Relaxed surfaces of HfTi2C (Cmmm)

Miller indices refer to the conventional cell with roughly a = 4.6 Å, b = 8.8 Å, c = 3.1 Å. A slab's termination, or an adsorbate's site, needn't be the most stable one. Unless it was free, the lattice is the bulk crystal's, which may come from another functional.

A (130) slab with HfTi2 beyond the crystal's formula (5 C, 6 Hf and 12 Ti atoms), relaxed in r2SCAN:
23
Lattice="3.0888 0 0 0 8.1945 0 0 0 27.4171" pbc="T T F"
Ti 1.544 2.16 7.57
Ti 1.544 4.922 7.642
Hf 0 7.649 7.831
C 0 1.525 8.767
Hf 0 3.553 9.902
Ti 1.544 0.825 10.02
Ti 1.544 6.211 10.022
C 0 5.451 11.254
Ti 1.544 4.704 12.421
Ti 1.544 1.923 12.516
Hf 0 7.421 12.477
C 0 1.175 13.709
Ti 1.544 0.427 14.902
Hf 0 3.123 14.94
Ti 1.544 5.841 14.996
C 0 5.093 16.163
Ti 1.544 1.525 17.397
Ti 1.544 4.334 17.395
Hf 0 6.992 17.515
C 0 0.825 18.65
Hf 0 2.896 19.586
Ti 1.544 0.19 19.847
Ti 1.544 5.623 19.775

A (130) slab (10 C, 10 Hf and 20 Ti atoms), relaxed in r2SCAN:
40
Lattice="3.0888 0 0 0 16.389 0 0 0 27.3373" pbc="T T F"
Ti 1.544 0.992 8.678
Ti 1.544 14.583 8.726
Ti 1.544 6.532 8.761
Ti 1.544 9.249 8.81
Hf 0 3.824 8.991
Hf 0 11.934 9.043
C 0 1.697 9.756
C 0 5.862 9.962
C 0 14.021 9.962
Hf 0 16.078 11.038
Hf 0 7.873 11.106
Ti 1.544 2.325 11.181
Ti 1.544 5.168 11.209
Ti 1.544 10.514 11.218
Ti 1.544 13.329 11.224
C 0 9.757 12.443
C 0 1.561 12.469
Ti 1.544 0.781 13.578
Ti 1.544 9.012 13.611
Hf 0 3.515 13.669
Hf 0 11.709 13.669
Ti 1.544 14.407 13.727
Ti 1.544 6.249 13.76
C 0 5.469 14.868
C 0 13.662 14.894
Ti 1.544 1.861 16.129
Ti 1.544 10.09 16.113
Ti 1.544 12.904 16.119
Ti 1.544 4.705 16.156
Hf 0 15.546 16.232
Hf 0 7.341 16.299
C 0 1.167 17.375
C 0 9.397 17.376
C 0 5.333 17.582
Hf 0 3.206 18.347
Hf 0 11.485 18.294
Ti 1.544 14.17 18.527
Ti 1.544 0.498 18.576
Ti 1.544 8.836 18.611
Ti 1.544 6.038 18.66

A (130) slab with Hf4Ti8 beyond the crystal's formula (6 C, 10 Hf and 20 Ti atoms), relaxed in r2SCAN:
36
Lattice="3.0888 0 0 0 16.389 0 0 0 24.9497" pbc="T T F"
Ti 1.544 4.831 7.641
Ti 1.544 10.345 7.576
Ti 1.544 13.155 7.656
Ti 1.544 2.157 7.81
Hf 0 7.593 7.848
Hf 0 15.849 7.888
C 0 9.697 8.751
Hf 0 11.743 9.897
Ti 1.544 0.79 10.044
Hf 0 3.519 9.997
Ti 1.544 6.178 10.037
Ti 1.544 9.003 10.016
Ti 1.544 14.41 10.047
C 0 5.451 11.271
C 0 13.643 11.258
Ti 1.544 12.908 12.444
Ti 1.544 1.928 12.506
Ti 1.544 4.716 12.458
Hf 0 7.418 12.475
Ti 1.544 10.12 12.492
Hf 0 15.613 12.475
C 0 1.193 13.691
C 0 9.385 13.679
Ti 1.544 0.426 14.903
Ti 1.544 5.833 14.934
Ti 1.544 8.658 14.913
Ti 1.544 14.046 14.906
Hf 0 11.317 14.953
Hf 0 3.093 15.053
C 0 5.139 16.199
Hf 0 7.243 17.102
Ti 1.544 12.679 17.139
Hf 0 15.376 17.062
Ti 1.544 1.681 17.293
Ti 1.544 10.005 17.309
Ti 1.544 4.491 17.374

A (130) slab with Hf2Ti2 beyond the crystal's formula (8 C, 10 Hf and 18 Ti atoms), relaxed in r2SCAN:
36
Lattice="3.0888 0 0 0 16.389 0 0 0 24.9497" pbc="T T F"
Ti 1.544 10.289 7.537
Ti 1.544 13.172 7.593
Hf 0 7.728 7.827
Hf 0 15.922 7.808
Ti 1.544 2.496 7.887
C 0 1.598 8.792
C 0 9.706 8.775
Hf 0 11.755 9.832
Ti 1.544 6.124 10.005
Ti 1.544 8.987 10.01
Ti 1.544 14.436 9.967
Ti 1.544 0.8 10.054
Hf 0 3.404 10.276
C 0 5.47 11.221
C 0 13.664 11.185
Ti 1.544 12.892 12.346
Ti 1.544 4.743 12.481
Hf 0 7.418 12.475
Ti 1.544 10.093 12.469
Hf 0 15.613 12.475
Ti 1.544 1.944 12.603
C 0 9.366 13.728
C 0 1.172 13.765
Hf 0 11.432 14.674
Ti 1.544 5.849 14.94
Ti 1.544 8.712 14.945
Ti 1.544 14.036 14.896
Ti 1.544 0.4 14.983
Hf 0 3.081 15.117
C 0 5.13 16.175
C 0 13.238 16.157
Hf 0 7.108 17.122
Ti 1.544 12.34 17.063
Hf 0 15.303 17.142
Ti 1.544 1.664 17.357
Ti 1.544 4.547 17.413

A (130) slab with CHf beyond the crystal's formula (10 C, 10 Hf and 18 Ti atoms), relaxed in r2SCAN:
38
Lattice="3.0888 0 0 0 16.389 0 0 0 27.3373" pbc="T T F"
Ti 1.544 1.038 8.631
Ti 1.544 14.528 8.685
Hf 0 3.921 8.989
Hf 0 11.993 9.039
Ti 1.544 6.984 9.137
C 0 1.784 9.679
C 0 5.979 9.966
C 0 13.995 9.956
Hf 0 16.098 10.923
Ti 1.544 2.372 11.131
Ti 1.544 5.158 11.223
Ti 1.544 10.4 11.205
Ti 1.544 13.283 11.195
Hf 0 7.715 11.515
C 0 1.583 12.396
C 0 9.772 12.438
Ti 1.544 0.768 13.484
Ti 1.544 14.369 13.636
Hf 0 3.515 13.669
Ti 1.544 9.05 13.701
Hf 0 11.709 13.669
Ti 1.544 6.262 13.854
C 0 5.447 14.942
C 0 13.647 14.9
Hf 0 15.704 15.822
Ti 1.544 1.872 16.114
Ti 1.544 10.136 16.143
Ti 1.544 13.019 16.132
Ti 1.544 4.658 16.206
Hf 0 7.32 16.414
C 0 1.051 17.371
C 0 9.424 17.381
C 0 5.246 17.659
Ti 1.544 0.046 18.201
Hf 0 3.109 18.348
Hf 0 11.426 18.299
Ti 1.544 5.991 18.707
Ti 1.544 8.891 18.653

A (130) slab with Hf2Ti2 beyond the crystal's formula (8 C, 10 Hf and 18 Ti atoms), relaxed in r2SCAN:
36
Lattice="3.0888 0 0 0 16.389 0 0 0 27.3373" pbc="T T F"
Ti 1.544 2.448 7.63
Hf 0 16.351 7.787
C 0 1.91 8.824
Ti 1.544 6.468 9.922
Ti 1.544 1.09 10.016
Ti 1.544 9.312 10.049
Ti 1.544 14.718 10.037
Hf 0 3.751 10.16
Hf 0 11.995 10.203
C 0 5.849 11.111
C 0 14.018 11.222
Hf 0 7.884 12.254
Ti 1.544 5.144 12.386
Ti 1.544 2.304 12.471
Ti 1.544 10.539 12.478
Ti 1.544 13.283 12.463
Hf 0 15.961 12.488
C 0 1.563 13.669
C 0 9.758 13.669
Hf 0 3.555 14.85
Ti 1.544 0.822 14.866
Ti 1.544 6.232 14.875
Ti 1.544 8.977 14.859
Ti 1.544 14.372 14.951
Hf 0 11.632 15.083
C 0 5.498 16.115
C 0 13.666 16.226
Hf 0 7.521 17.134
Hf 0 15.764 17.178
Ti 1.544 2.036 17.321
Ti 1.544 4.798 17.301
Ti 1.544 10.204 17.288
Ti 1.544 13.048 17.416
C 0 1.217 18.513
Hf 0 3.164 19.55
Ti 1.544 0.679 19.707
